Relaxed structures from a DFT study of SiH4 adsorbed on Ge(100)-(2×1), with one OH and one H on each dimer, and every OH on the same side of the row

They can include metastable forms and reference structures, such as a clean host or a free molecule. Learned potentials proposed many of the starting structures, and made any amorphous part.

A slab (Ge56H28O4Si), relaxed in r2SCAN+rVV10 with the first 32 atoms held:
89
Lattice="11.3135 0 0 0 11.3135 0 0 0 28" pbc="T T F"
H 3.679 0.85 5.012
H 9.329 0.845 5
H 4.81 1.982 5.005
H 10.466 1.981 5.005
H 0.845 3.673 5
H 6.507 3.678 5.011
H 1.98 4.81 5.005
H 7.639 4.811 5.005
H 3.673 6.502 5
H 9.335 6.507 5.012
H 4.809 7.638 5.005
H 10.467 7.639 5.005
H 0.85 9.335 5.012
H 6.502 9.33 5
H 1.982 10.467 5.005
H 7.637 10.466 5.005
Ge 2.828 0 5.94
Ge 8.485 0 5.94
Ge 0 2.828 5.94
Ge 5.657 2.828 5.94
Ge 2.828 5.657 5.94
Ge 8.485 5.657 5.94
Ge 0 8.485 5.94
Ge 5.657 8.485 5.94
Ge 1.414 1.414 7.354
Ge 7.071 1.414 7.354
Ge 4.243 4.243 7.354
Ge 9.899 4.243 7.354
Ge 1.414 7.071 7.354
Ge 7.071 7.071 7.354
Ge 4.243 9.899 7.354
Ge 9.899 9.899 7.354
Ge 11.294 0.022 8.761
Ge 2.806 2.848 8.76
Ge 8.511 2.815 8.759
Ge 0.012 5.633 8.76
Ge 5.637 5.68 8.761
Ge 2.854 8.471 8.76
Ge 8.462 8.504 8.762
Ge 5.672 11.286 8.759
Ge 4.234 1.403 10.089
Ge 7.086 4.258 10.091
Ge 9.889 7.063 10.096
Ge 1.427 9.912 10.092
Ge 9.903 1.42 10.248
Ge 1.405 4.237 10.247
Ge 4.248 7.079 10.251
Ge 7.06 9.889 10.251
Ge 5.689 2.801 11.418
Ge 0.031 8.462 11.427
Ge 2.821 0.014 11.493
Ge 8.471 5.675 11.5
Ge 11.31 2.83 11.723
Ge 2.823 5.66 11.682
Ge 5.653 8.483 11.735
Ge 8.48 11.311 11.681
Ge 4.331 4.156 12.912
Ge 9.987 9.818 12.924
Ge 7.008 1.477 13.002
Ge 9.822 4.318 13.023
Ge 1.352 7.138 13.011
Ge 4.162 9.974 13.031
Ge 1.47 1.355 13.067
Ge 7.125 7.008 13.091
Ge 3.415 2.328 14.226
Ge 6.161 5.064 14.248
Ge 9.075 7.988 14.242
Ge 5.154 0.516 14.273
Ge 7.972 3.326 14.276
Ge 10.81 6.169 14.277
Ge 2.3 9.001 14.281
Ge 0.499 10.753 14.251
H 5.562 8.244 15.532
H 5.523 0.181 15.726
H 8.324 2.952 15.723
H 11.18 5.821 15.728
H 2.646 8.632 15.732
O 3.195 3.083 15.856
O 5.593 5.418 15.919
O 8.876 8.747 15.87
O 11.286 11.188 15.91
H 4.861 4.826 16.146
H 10.586 10.585 16.196
H 2.77 2.492 16.488
H 8.457 8.159 16.51
Si 5.583 8.14 17.012
H 4.395 7.427 17.526
H 6.827 7.463 17.458
H 5.594 9.518 17.566

A slab (Ge56H28O4Si), relaxed in r2SCAN+rVV10 with the first 32 atoms held:
89
Lattice="11.3135 0 0 0 11.3135 0 0 0 28" pbc="T T F"
H 3.679 0.85 5.012
H 9.329 0.845 5
H 4.81 1.982 5.005
H 10.466 1.981 5.005
H 0.845 3.673 5
H 6.507 3.678 5.011
H 1.98 4.81 5.005
H 7.639 4.811 5.005
H 3.673 6.502 5
H 9.335 6.507 5.012
H 4.809 7.638 5.005
H 10.467 7.639 5.005
H 0.85 9.335 5.012
H 6.502 9.33 5
H 1.982 10.467 5.005
H 7.637 10.466 5.005
Ge 2.828 0 5.94
Ge 8.485 0 5.94
Ge 0 2.828 5.94
Ge 5.657 2.828 5.94
Ge 2.828 5.657 5.94
Ge 8.485 5.657 5.94
Ge 0 8.485 5.94
Ge 5.657 8.485 5.94
Ge 1.414 1.414 7.354
Ge 7.071 1.414 7.354
Ge 4.243 4.243 7.354
Ge 9.899 4.243 7.354
Ge 1.414 7.071 7.354
Ge 7.071 7.071 7.354
Ge 4.243 9.899 7.354
Ge 9.899 9.899 7.354
Ge 11.294 0.022 8.761
Ge 2.806 2.848 8.76
Ge 8.511 2.815 8.759
Ge 0.012 5.633 8.76
Ge 5.637 5.68 8.761
Ge 2.854 8.471 8.76
Ge 8.462 8.504 8.762
Ge 5.671 11.286 8.759
Ge 4.234 1.403 10.089
Ge 7.086 4.258 10.091
Ge 9.889 7.063 10.096
Ge 1.427 9.912 10.092
Ge 9.903 1.42 10.248
Ge 1.405 4.237 10.247
Ge 4.248 7.079 10.251
Ge 7.06 9.888 10.251
Ge 5.689 2.8 11.418
Ge 0.03 8.462 11.428
Ge 2.821 0.013 11.493
Ge 8.471 5.675 11.5
Ge 11.31 2.83 11.722
Ge 2.823 5.66 11.682
Ge 5.653 8.483 11.735
Ge 8.48 11.311 11.681
Ge 4.331 4.156 12.911
Ge 9.986 9.818 12.925
Ge 7.008 1.477 13.002
Ge 9.822 4.318 13.023
Ge 1.352 7.138 13.011
Ge 4.162 9.974 13.031
Ge 1.47 1.355 13.067
Ge 7.125 7.008 13.091
Ge 3.415 2.328 14.226
Ge 6.161 5.064 14.247
Ge 9.074 7.987 14.242
Ge 5.154 0.516 14.273
Ge 7.972 3.326 14.275
Ge 10.81 6.169 14.277
Ge 2.3 9.001 14.281
Ge 0.499 10.753 14.251
H 5.557 8.239 15.53
H 5.523 0.181 15.726
H 8.324 2.952 15.723
H 11.179 5.821 15.728
H 2.646 8.633 15.732
O 3.196 3.084 15.857
O 5.594 5.416 15.919
O 8.873 8.745 15.87
O 11.287 11.19 15.91
H 4.863 4.823 16.146
H 10.588 10.587 16.198
H 2.777 2.492 16.49
H 8.453 8.157 16.509
Si 5.57 8.137 17.011
H 4.384 7.418 17.52
H 6.816 7.468 17.465
H 5.569 9.516 17.564
